Relaxed structures: Pm-3m Ti3InN(100) on R-3m CuAlO2(01-12)

2 cells of Ti3InN(100) on 2 of CuAlO2(01-12), with [01-1] along [2-1-10]; the film is strained by −0.5% and −4.1% in the plane and +3.1% along its normal. The learned potential PET-MAD placed the film on the substrate, for up to three pairs of terminations. DFT then relaxed up to 6 Å on each side of the interface, with the rest of the substrate held and the rest of the film rigid, and the same atoms of each slab alone.

The interface (16 Al, 16 Cu, 6 In, 6 N, 32 O and 18 Ti atoms), relaxed in r2SCAN+rVV10:
94
Lattice="5.6686 0 0 0 5.8806 0 0 0 43.2" pbc="T T F"
O 1.416 2.818 6.512
O 4.25 2.818 6.512
Cu 1.417 1.032 7
Cu 4.252 1.032 7
Al 2.834 3.791 7.077
Al 5.668 3.791 7.077
O 1.416 5.087 7.421
O 4.251 5.087 7.421
O 2.833 3.541 8.91
O 5.668 3.541 8.91
Cu 0.001 1.752 9.381
Cu 2.835 1.752 9.381
Al 1.416 4.711 9.351
Al 4.25 4.711 9.351
O 0 5.853 9.859
O 2.834 5.853 9.859
O 1.417 4.255 11.207
O 4.251 4.255 11.207
Cu 1.417 2.466 11.717
Cu 4.252 2.466 11.717
Al 0 5.406 11.717
Al 2.834 5.406 11.717
O 1.417 0.677 12.235
O 4.252 0.677 12.235
O 0 4.937 13.556
O 2.834 4.937 13.556
Al 1.417 0.208 14.075
Al 4.252 0.208 14.075
Cu 0 3.148 14.075
Cu 2.834 3.148 14.075
O 0 1.36 14.593
O 2.834 1.36 14.593
O 1.417 5.62 15.914
O 4.252 5.62 15.914
Al 0 0.891 16.432
Al 2.834 0.891 16.432
Cu 1.417 3.832 16.432
Cu 4.252 3.832 16.432
O 1.417 2.043 16.95
O 4.252 2.043 16.95
O 0 0.422 18.272
O 2.834 0.422 18.272
Al 1.417 1.574 18.79
Al 4.252 1.574 18.79
Cu 0 4.515 18.79
Cu 2.834 4.515 18.79
O 0.001 2.728 19.301
O 2.834 2.728 19.302
O 1.418 1.109 20.638
O 4.251 1.112 20.643
Al 0.005 2.275 21.145
Al 2.829 2.275 21.145
Cu 1.417 5.197 21.134
Cu 4.252 5.203 21.136
O 1.417 3.409 21.648
O 4.252 3.408 21.632
O 0.008 1.845 23.047
O 2.826 1.844 23.047
Cu 2.78 0.05 23.417
Cu 0.055 0.051 23.418
Al 4.252 3.025 23.489
Al 1.417 3.022 23.55
O 2.845 4.158 23.862
O 5.658 4.158 23.861
N 1.417 2.718 25.636
Ti 2.851 4.25 25.897
Ti 5.655 4.254 25.896
N 4.251 5.739 25.866
Ti 2.849 1.296 25.97
Ti 5.649 1.3 25.97
Ti 1.416 2.748 27.987
In 4.251 2.792 28.033
In 1.417 5.689 28.022
Ti 4.251 5.734 28.073
Ti -0.001 1.298 30.18
Ti 2.828 1.293 30.18
N 1.417 2.764 30.166
Ti 0.006 4.233 30.171
Ti 2.834 4.228 30.172
N 4.251 5.702 30.206
Ti 1.417 2.758 32.33
In 4.25 2.759 32.329
In 1.416 5.7 32.329
Ti 4.252 5.698 32.33
N 1.411 2.757 34.419
N 4.245 5.698 34.419
Ti 2.832 1.29 34.517
Ti 5.665 1.286 34.514
Ti 2.83 4.227 34.514
Ti 5.667 4.231 34.517
Ti 1.416 2.76 36.511
Ti 4.25 5.7 36.511
In 4.25 2.76 36.731
In 1.415 5.7 36.731

The strained slab of Pm-3m Ti3InN(100) alone (6 In, 6 N and 18 Ti atoms), relaxed in r2SCAN+rVV10:
30
Lattice="5.6686 0 0 0 5.8806 0 0 0 24" pbc="T T F"
N 1.419 2.69 6.495
N 4.253 5.63 6.495
Ti 0.002 1.22 6.739
Ti 2.837 1.22 6.739
Ti 0.002 4.16 6.739
Ti 2.836 4.16 6.739
Ti 1.419 2.69 8.788
In 4.254 2.69 8.791
In 1.419 5.631 8.791
Ti 4.254 5.631 8.788
Ti 0.002 1.22 10.943
Ti 2.837 1.22 10.943
N 1.419 2.69 10.941
Ti 0.002 4.16 10.943
Ti 2.837 4.161 10.943
N 4.254 5.631 10.941
Ti 1.42 2.69 13.09
In 4.253 2.691 13.089
In 1.419 5.632 13.089
Ti 4.255 5.63 13.09
N 1.414 2.689 15.179
N 4.248 5.63 15.179
Ti 2.835 1.222 15.277
Ti 5.668 1.218 15.274
Ti 0.001 4.163 15.277
Ti 2.833 4.159 15.274
Ti 1.419 2.692 17.271
Ti 4.253 5.633 17.271
In 4.253 2.692 17.491
In 1.418 5.632 17.491

The interface (16 Al, 16 Cu, 6 In, 6 N, 32 O and 18 Ti atoms), relaxed in r2SCAN+rVV10:
94
Lattice="5.6686 0 0 0 5.8806 0 0 0 44.8" pbc="T T F"
O 1.416 2.818 7.124
O 4.25 2.818 7.124
Cu 1.417 1.032 7.612
Cu 4.252 1.032 7.612
Al 2.834 3.791 7.689
Al 5.668 3.791 7.689
O 1.416 5.087 8.034
O 4.251 5.087 8.034
O 2.833 3.541 9.522
O 5.668 3.541 9.522
Cu 0.001 1.752 9.994
Cu 2.835 1.752 9.994
Al 1.416 4.711 9.964
Al 4.25 4.711 9.964
O 0 5.853 10.472
O 2.834 5.853 10.472
O 1.417 4.255 11.82
O 4.251 4.255 11.82
Cu 1.417 2.466 12.329
Cu 4.252 2.466 12.329
Al 0 5.406 12.329
Al 2.834 5.406 12.329
O 1.417 0.677 12.848
O 4.252 0.677 12.848
O 0 4.937 14.169
O 2.834 4.937 14.169
Al 1.417 0.208 14.687
Al 4.252 0.208 14.687
Cu 0 3.148 14.687
Cu 2.834 3.148 14.687
O 0 1.36 15.205
O 2.834 1.36 15.205
O 1.417 5.62 16.526
O 4.252 5.62 16.526
Al 0 0.891 17.045
Al 2.834 0.891 17.045
Cu 1.417 3.832 17.045
Cu 4.252 3.832 17.045
O 1.417 2.043 17.563
O 4.252 2.043 17.563
O 0 0.422 18.884
O 2.834 0.422 18.884
Al 1.417 1.574 19.402
Al 4.252 1.574 19.402
Cu 0 4.515 19.402
Cu 2.834 4.515 19.402
O 0.002 2.73 19.916
O 2.836 2.727 19.917
O 1.414 1.12 21.255
O 4.261 1.12 21.255
Cu 1.411 5.218 21.738
Cu 4.266 5.218 21.739
Al 0.005 2.277 21.758
Al 2.838 2.26 21.762
O 1.426 3.439 22.247
O 4.255 3.438 22.246
O 2.84 1.863 23.602
O 0.006 1.842 23.673
Cu 5.667 0.049 24.136
Al 1.437 3.058 24.074
Al 4.253 3.053 24.071
O 0.009 4.127 24.528
Cu 2.82 0.145 24.586
O 2.851 4.053 24.77
In 2.959 1.299 26.903
Ti 2.904 4.261 26.854
Ti 0.126 1.232 27.009
In 0.081 4.189 26.975
Ti 1.518 2.73 29.048
Ti 4.34 2.729 29.047
N 2.929 4.2 29
Ti 1.525 5.677 29.044
Ti 4.341 5.671 29.043
N 0.095 1.257 29.086
Ti 0.099 1.259 31.2
In 2.932 1.258 31.195
In 0.096 4.2 31.185
Ti 2.929 4.199 31.157
N 0.095 1.256 33.323
Ti 1.513 2.725 33.346
Ti 4.35 2.729 33.348
N 2.93 4.196 33.323
Ti 1.515 5.67 33.348
Ti 4.347 5.665 33.346
Ti 0.102 1.257 35.498
In 2.937 1.258 35.479
In 0.102 4.199 35.479
Ti 2.936 4.197 35.498
Ti 1.517 2.725 37.534
Ti 4.355 2.724 37.535
Ti 1.52 5.665 37.535
Ti 4.351 5.666 37.534
N 0.104 1.254 37.788
N 2.938 4.195 37.788

The strained slab of Pm-3m Ti3InN(100) alone (6 In, 6 N and 18 Ti atoms), relaxed in r2SCAN+rVV10:
30
Lattice="5.6686 0 0 0 5.8806 0 0 0 24" pbc="T T F"
In 2.986 1.305 6.516
In 0.152 4.245 6.516
Ti 0.152 1.305 6.686
Ti 2.986 4.246 6.686
Ti 1.57 2.774 8.745
Ti 4.404 2.776 8.745
Ti 1.568 5.714 8.745
Ti 4.402 5.716 8.745
N 0.151 1.304 8.757
N 2.986 4.245 8.757
Ti 0.152 1.304 10.888
In 2.986 1.304 10.891
In 0.152 4.245 10.891
Ti 2.986 4.245 10.888
N 0.15 1.302 13.027
N 2.985 4.243 13.027
Ti 1.568 2.771 13.051
Ti 4.405 2.776 13.053
Ti 1.57 5.716 13.053
Ti 4.402 5.712 13.051
Ti 0.156 1.304 15.203
In 2.991 1.305 15.183
In 0.157 4.245 15.183
Ti 2.991 4.244 15.203
Ti 1.572 2.772 17.239
Ti 4.409 2.771 17.24
Ti 1.575 5.711 17.24
Ti 4.406 5.713 17.239
N 0.159 1.301 17.493
N 2.993 4.241 17.493
